Relaxed structures: P63/mcm Ti5Si3(0001) on Fm-3m Co(111)

1 cell of Ti5Si3(0001) on 9 of Co(111), with [2-1-10] along [10-1]; the film is strained by −0.1% and −0.1% in the plane and +0.1% along its normal. The learned potential PET-MAD placed the film on the substrate, for up to three pairs of terminations. DFT then relaxed up to 6 Å on each side of the interface, with the rest of the substrate held and the rest of the film rigid, and the same atoms of each slab alone.

The interface (54 Co, 15 Si and 25 Ti atoms), relaxed in r2SCAN+rVV10:
94
Lattice="7.4294 0 0 -3.7147 6.4341 0 0 0 38.4" pbc="T T F"
Co 1.238 0.715 7.528
Co 3.715 0.715 7.528
Co 6.191 0.715 7.528
Co 0 2.86 7.528
Co 2.477 2.86 7.528
Co 4.953 2.86 7.528
Co -1.238 5.004 7.528
Co 1.238 5.004 7.528
Co 3.715 5.004 7.528
Co 0 1.43 9.55
Co 2.477 1.43 9.55
Co 4.953 1.43 9.55
Co -1.238 3.575 9.55
Co 1.238 3.575 9.55
Co 3.715 3.575 9.55
Co -2.477 5.719 9.55
Co 0 5.719 9.55
Co 2.476 5.719 9.55
Co 0 0 11.572
Co 2.477 0 11.572
Co 4.953 0 11.572
Co -1.238 2.145 11.572
Co 1.238 2.145 11.572
Co 3.715 2.145 11.572
Co -2.477 4.289 11.572
Co 0 4.289 11.572
Co 2.476 4.289 11.572
Co 1.237 0.708 13.584
Co 3.716 0.72 13.577
Co 6.192 0.715 13.593
Co 0.005 2.856 13.578
Co 2.477 2.859 13.577
Co 4.959 2.861 13.583
Co -1.237 5.004 13.586
Co 1.235 5.007 13.584
Co 3.71 5.001 13.577
Co 0.009 1.421 15.627
Co 2.459 1.434 15.59
Co 4.957 1.441 15.625
Co -1.196 3.56 15.598
Co 1.254 3.586 15.59
Co 3.718 3.555 15.59
Co -2.509 5.688 15.597
Co 2.466 5.716 15.626
Co -0.007 5.763 15.598
Co 4.966 0.032 17.645
Co -1.217 2.116 17.648
Co 3.652 2.093 17.581
Co 1.228 2.224 17.582
Co -2.413 4.201 17.559
Co 2.551 4.259 17.583
Co 0.044 4.388 17.559
Co -1.346 6.42 17.558
Co 3.681 6.429 17.645
Si 1.015 1.058 19.524
Si 4.764 2.504 19.522
Si 1.64 5.024 19.523
Ti 3.404 0.169 19.695
Ti -0.325 3.403 19.697
Ti 4.339 5.013 19.696
Ti 6.186 0.717 20.61
Ti 2.473 2.861 20.581
Ti 1.552 0.174 22.031
Ti 5.257 3.406 22.03
Ti 0.605 5 22.031
Si 3.946 1.119 22.061
Si 0.227 2.454 22.06
Si 3.241 5.008 22.06
Ti 6.186 0.717 23.294
Ti 2.471 2.86 23.284
Ti 3.391 0.17 24.587
Si 1.01 1.101 24.587
Si 4.725 2.476 24.585
Ti -0.319 3.412 24.585
Si 1.68 5.005 24.585
Ti 4.342 5.001 24.585
Ti 6.185 0.716 25.864
Ti 2.471 2.86 25.864
Ti 1.544 0.176 27.141
Si 3.93 1.097 27.102
Si 0.215 2.478 27.1
Ti 5.26 3.398 27.14
Ti 0.613 5.004 27.142
Si 3.271 5.004 27.099
Ti 6.187 0.715 28.443
Ti 2.471 2.862 28.443
Ti 3.394 0.166 29.523
Ti -0.323 3.415 29.522
Ti 4.344 5.008 29.521
Si 1.003 1.115 29.761
Si 4.718 2.467 29.763
Si 1.693 5.006 29.769
Ti 6.183 0.724 30.944
Ti 2.468 2.858 30.944

The strained slab of P63/mcm Ti5Si3(0001) alone (15 Si and 25 Ti atoms), relaxed in r2SCAN+rVV10:
40
Lattice="7.4294 0 0 -3.7147 6.4341 0 0 0 25.6" pbc="T T F"
Si 1.04 1.05 7.023
Si 4.755 2.527 7.027
Si 1.619 5.005 7.022
Ti 3.418 0.211 7.205
Ti -0.296 3.365 7.206
Ti 4.291 5.006 7.206
Ti 6.186 0.715 8.142
Ti 2.47 2.861 8.142
Ti 1.549 0.168 9.598
Si 3.943 1.121 9.587
Si 0.228 2.455 9.589
Ti 5.264 3.409 9.6
Ti 0.601 5.005 9.598
Si 3.241 5.005 9.59
Ti 6.185 0.717 10.852
Ti 2.471 2.859 10.852
Ti 3.39 0.17 12.141
Si 1.009 1.101 12.14
Si 4.725 2.476 12.139
Ti -0.319 3.412 12.138
Si 1.679 5.005 12.138
Ti 4.342 5.001 12.139
Ti 6.185 0.716 13.417
Ti 2.471 2.86 13.417
Ti 1.544 0.176 14.694
Si 3.93 1.097 14.655
Si 0.215 2.478 14.653
Ti 5.26 3.398 14.693
Ti 0.613 5.004 14.695
Si 3.271 5.004 14.652
Ti 6.187 0.715 15.996
Ti 2.47 2.862 15.996
Ti 3.394 0.166 17.076
Ti -0.323 3.415 17.076
Ti 4.344 5.008 17.075
Si 1.003 1.115 17.314
Si 4.718 2.467 17.316
Si 1.692 5.006 17.322
Ti 6.182 0.724 18.497
Ti 2.468 2.858 18.497

The interface (54 Co, 15 Si and 25 Ti atoms), relaxed in r2SCAN+rVV10:
94
Lattice="7.4294 0 0 -3.7147 6.4341 0 0 0 38.4" pbc="T T F"
Co 1.238 0.715 7.365
Co 3.715 0.715 7.365
Co 6.191 0.715 7.365
Co 0 2.86 7.365
Co 2.477 2.86 7.365
Co 4.953 2.86 7.365
Co -1.238 5.004 7.365
Co 1.238 5.004 7.365
Co 3.715 5.004 7.365
Co 0 1.43 9.387
Co 2.477 1.43 9.387
Co 4.953 1.43 9.387
Co -1.238 3.575 9.387
Co 1.238 3.575 9.387
Co 3.715 3.575 9.387
Co -2.477 5.719 9.387
Co 0 5.719 9.387
Co 2.476 5.719 9.387
Co 0 0 11.409
Co 2.477 0 11.409
Co 4.953 0 11.409
Co -1.238 2.145 11.409
Co 1.238 2.145 11.409
Co 3.715 2.145 11.409
Co -2.477 4.289 11.409
Co 0 4.289 11.409
Co 2.476 4.289 11.409
Co 1.249 0.72 13.405
Co 3.708 0.72 13.405
Co 6.2 0.708 13.44
Co 2.48 2.848 13.405
Co 0.003 2.858 13.418
Co 4.954 2.858 13.418
Co -1.236 5.006 13.417
Co 1.242 5.013 13.438
Co 3.709 5.001 13.439
Co 0.073 1.418 15.445
Co 4.931 1.404 15.394
Co 3.676 3.519 15.444
Co -1.235 3.575 15.412
Co 1.277 3.562 15.391
Co -2.479 5.753 15.394
Co -0.021 5.784 15.444
Co 2.481 1.429 15.469
Co 2.482 5.718 15.559
Co 6.203 1.957 17.241
Co 0.171 4.386 17.239
Co 4.793 4.379 17.242
Co 3.774 2.062 17.527
Co 1.291 2.232 17.524
Co -1.328 6.427 17.527
Co -0.018 0.031 17.666
Co 2.523 4.296 17.663
Co 1.232 6.397 17.661
Ti -1.225 3.578 18.753
Si 5.411 1.367 19.604
Si 1.086 3.993 19.607
Si -2.74 5.369 19.609
Ti 0.649 1.445 19.823
Ti 3.424 3.022 19.821
Ti -0.314 6.264 19.822
Ti 2.491 5.722 20.804
Ti -1.221 3.575 21.056
Ti 4.349 1.443 22.238
Ti 1.557 3.033 22.238
Ti -2.14 6.254 22.239
Si -0.421 1.398 22.283
Si 3.921 3.973 22.281
Si 0.265 5.36 22.281
Ti -1.221 3.578 23.525
Ti 2.493 5.721 23.525
Ti 0.65 1.428 24.804
Si 5.417 1.432 24.804
Ti 3.413 3.031 24.806
Si 1.032 3.962 24.806
Si -2.682 5.337 24.804
Ti -0.296 6.273 24.804
Ti -1.222 3.578 26.081
Ti 2.493 5.721 26.078
Si -0.427 1.412 27.328
Si 3.937 3.973 27.33
Si 0.257 5.346 27.328
Ti 4.351 1.437 27.355
Ti 1.561 3.035 27.356
Ti -2.143 6.256 27.354
Ti -1.22 3.578 28.62
Ti 2.491 5.722 28.771
Ti 0.672 1.452 29.718
Ti 3.42 3.002 29.719
Ti -0.325 6.286 29.716
Si -2.672 5.319 29.947
Si 5.429 1.452 29.951
Si 1.01 3.965 29.951
Ti -1.224 3.583 31.106

The strained slab of P63/mcm Ti5Si3(0001) alone (15 Si and 25 Ti atoms), relaxed in r2SCAN+rVV10:
40
Lattice="7.4294 0 0 -3.7147 6.4341 0 0 0 25.92" pbc="T T F"
Ti -1.219 3.581 6.637
Si 5.391 1.442 7.764
Si 1.044 3.94 7.763
Si -2.662 5.359 7.767
Ti 0.617 1.448 8.041
Ti 3.447 3.058 8.041
Ti -0.289 6.235 8.044
Ti 2.494 5.726 8.963
Ti -1.217 3.58 9.114
Si -0.431 1.416 10.434
Ti 4.355 1.442 10.387
Ti 1.562 3.042 10.386
Si 3.944 3.981 10.432
Si 0.263 5.344 10.434
Ti -2.142 6.257 10.387
Ti -1.218 3.581 11.668
Ti 2.497 5.725 11.681
Ti 0.653 1.431 12.961
Si 5.42 1.436 12.96
Ti 3.417 3.034 12.963
Si 1.035 3.966 12.962
Si -2.678 5.34 12.961
Ti -0.293 6.277 12.96
Ti -1.219 3.581 14.237
Ti 2.497 5.725 14.234
Si -0.423 1.416 15.485
Ti 4.354 1.44 15.511
Ti 1.565 3.039 15.512
Si 3.94 3.976 15.486
Si 0.26 5.35 15.485
Ti -2.139 6.26 15.511
Ti -1.216 3.581 16.776
Ti 2.494 5.726 16.927
Ti 0.675 1.456 17.874
Ti 3.424 3.006 17.875
Ti -0.321 6.29 17.873
Si 5.433 1.456 18.108
Si 1.014 3.969 18.107
Si -2.668 5.322 18.103
Ti -1.221 3.586 19.262

The interface (54 Co, 15 Si and 25 Ti atoms), relaxed in r2SCAN+rVV10:
94
Lattice="7.4294 0 0 -3.7147 6.4341 0 0 0 36" pbc="T T F"
Co 1.238 0.715 6.508
Co 3.715 0.715 6.508
Co 6.191 0.715 6.508
Co 0 2.86 6.508
Co 2.477 2.86 6.508
Co 4.953 2.86 6.508
Co -1.238 5.004 6.508
Co 1.238 5.004 6.508
Co 3.715 5.004 6.508
Co 0 1.43 8.53
Co 2.477 1.43 8.53
Co 4.953 1.43 8.53
Co -1.238 3.575 8.53
Co 1.238 3.575 8.53
Co 3.715 3.575 8.53
Co -2.477 5.719 8.53
Co 0 5.719 8.53
Co 2.476 5.719 8.53
Co 0 0 10.552
Co 2.477 0 10.552
Co 4.953 0 10.552
Co -1.238 2.145 10.552
Co 1.238 2.145 10.552
Co 3.715 2.145 10.552
Co -2.477 4.289 10.552
Co 0 4.289 10.552
Co 2.476 4.289 10.552
Co 1.249 0.722 12.556
Co 3.703 0.72 12.554
Co 6.192 0.704 12.587
Co 2.478 2.846 12.555
Co 0.002 2.858 12.569
Co 4.953 2.859 12.568
Co -1.237 5.004 12.566
Co 1.249 5.007 12.585
Co 3.706 5.009 12.584
Co 4.929 1.405 14.543
Co 1.272 3.562 14.545
Co 3.675 3.574 14.549
Co -2.486 5.75 14.538
Co 0.025 5.753 14.548
Co 0.022 1.394 14.556
Co -1.236 3.575 14.592
Co 2.476 1.431 14.657
Co 2.477 5.718 14.794
Co 6.206 1.962 16.448
Co 0.158 4.399 16.45
Co 4.788 4.365 16.444
Co -1.212 6.278 16.546
Co 1.093 2.204 16.578
Co 3.833 2.243 16.564
Co 4.972 0.072 16.981
Co 2.415 4.274 16.979
Co -3.661 6.387 16.956
Ti -1.236 3.577 18.099
Ti 2.485 1.398 18.199
Ti -0.317 0.883 19.321
Si 4.745 1.786 19.315
Si 1.037 3.183 19.306
Ti 3.43 4.111 19.325
Ti 0.636 5.685 19.322
Si -2.031 5.707 19.366
Ti 2.488 1.423 20.646
Ti -1.225 3.549 20.61
Ti 5.277 0.867 21.904
Si 0.228 1.798 21.889
Si 3.952 3.18 21.886
Ti 1.565 4.101 21.901
Ti -3.096 5.706 21.915
Si -0.434 5.698 21.877
Ti 2.49 1.414 23.165
Ti -1.226 3.559 23.161
Ti -0.306 0.868 24.439
Si 4.742 1.799 24.439
Si 1.028 3.174 24.437
Ti 3.414 4.11 24.437
Si -2.017 5.703 24.437
Ti 0.645 5.699 24.437
Ti 2.488 1.414 25.719
Ti -1.226 3.558 25.718
Ti 5.282 0.866 26.953
Si 0.24 1.808 26.991
Si 3.955 3.165 26.988
Ti 1.569 4.106 26.951
Ti -3.097 5.702 26.955
Si -0.441 5.704 26.987
Ti 2.49 1.414 28.406
Ti -1.227 3.56 28.406
Ti -0.316 0.842 29.379
Ti 3.397 4.137 29.375
Ti 0.68 5.707 29.374
Si 4.759 1.775 29.474
Si 1.043 3.202 29.472
Si -2.047 5.704 29.476

The strained slab of P63/mcm Ti5Si3(0001) alone (15 Si and 25 Ti atoms), relaxed in r2SCAN+rVV10:
40
Lattice="7.4294 0 0 -3.7147 6.4341 0 0 0 25.6" pbc="T T F"
Ti 2.486 1.413 7.084
Ti -1.228 3.555 7.084
Si 4.746 1.787 8.235
Si 1.031 3.18 8.236
Si -2.033 5.701 8.232
Ti -0.28 0.91 8.524
Ti 3.436 4.056 8.522
Ti 0.587 5.701 8.524
Ti 2.487 1.412 9.586
Ti -1.228 3.558 9.586
Ti 5.272 0.88 10.89
Si 0.23 1.794 10.943
Si 3.945 3.177 10.944
Ti 1.557 4.091 10.889
Ti -3.081 5.702 10.889
Si -0.429 5.702 10.946
Ti 2.488 1.414 12.176
Ti -1.228 3.557 12.176
Ti -0.308 0.867 13.464
Si 4.741 1.799 13.464
Si 1.027 3.173 13.462
Ti 3.412 4.11 13.462
Si -2.019 5.703 13.462
Ti 0.644 5.698 13.462
Ti 2.487 1.414 14.743
Ti -1.227 3.557 14.743
Ti 5.281 0.866 15.977
Si 0.238 1.807 16.015
Si 3.954 3.164 16.012
Ti 1.568 4.106 15.976
Ti -3.098 5.702 15.979
Si -0.442 5.703 16.012
Ti 2.488 1.414 17.43
Ti -1.228 3.56 17.431
Ti -0.318 0.842 18.404
Ti 3.395 4.137 18.399
Ti 0.678 5.706 18.398
Si 4.758 1.774 18.498
Si 1.042 3.202 18.497
Si -2.048 5.704 18.5
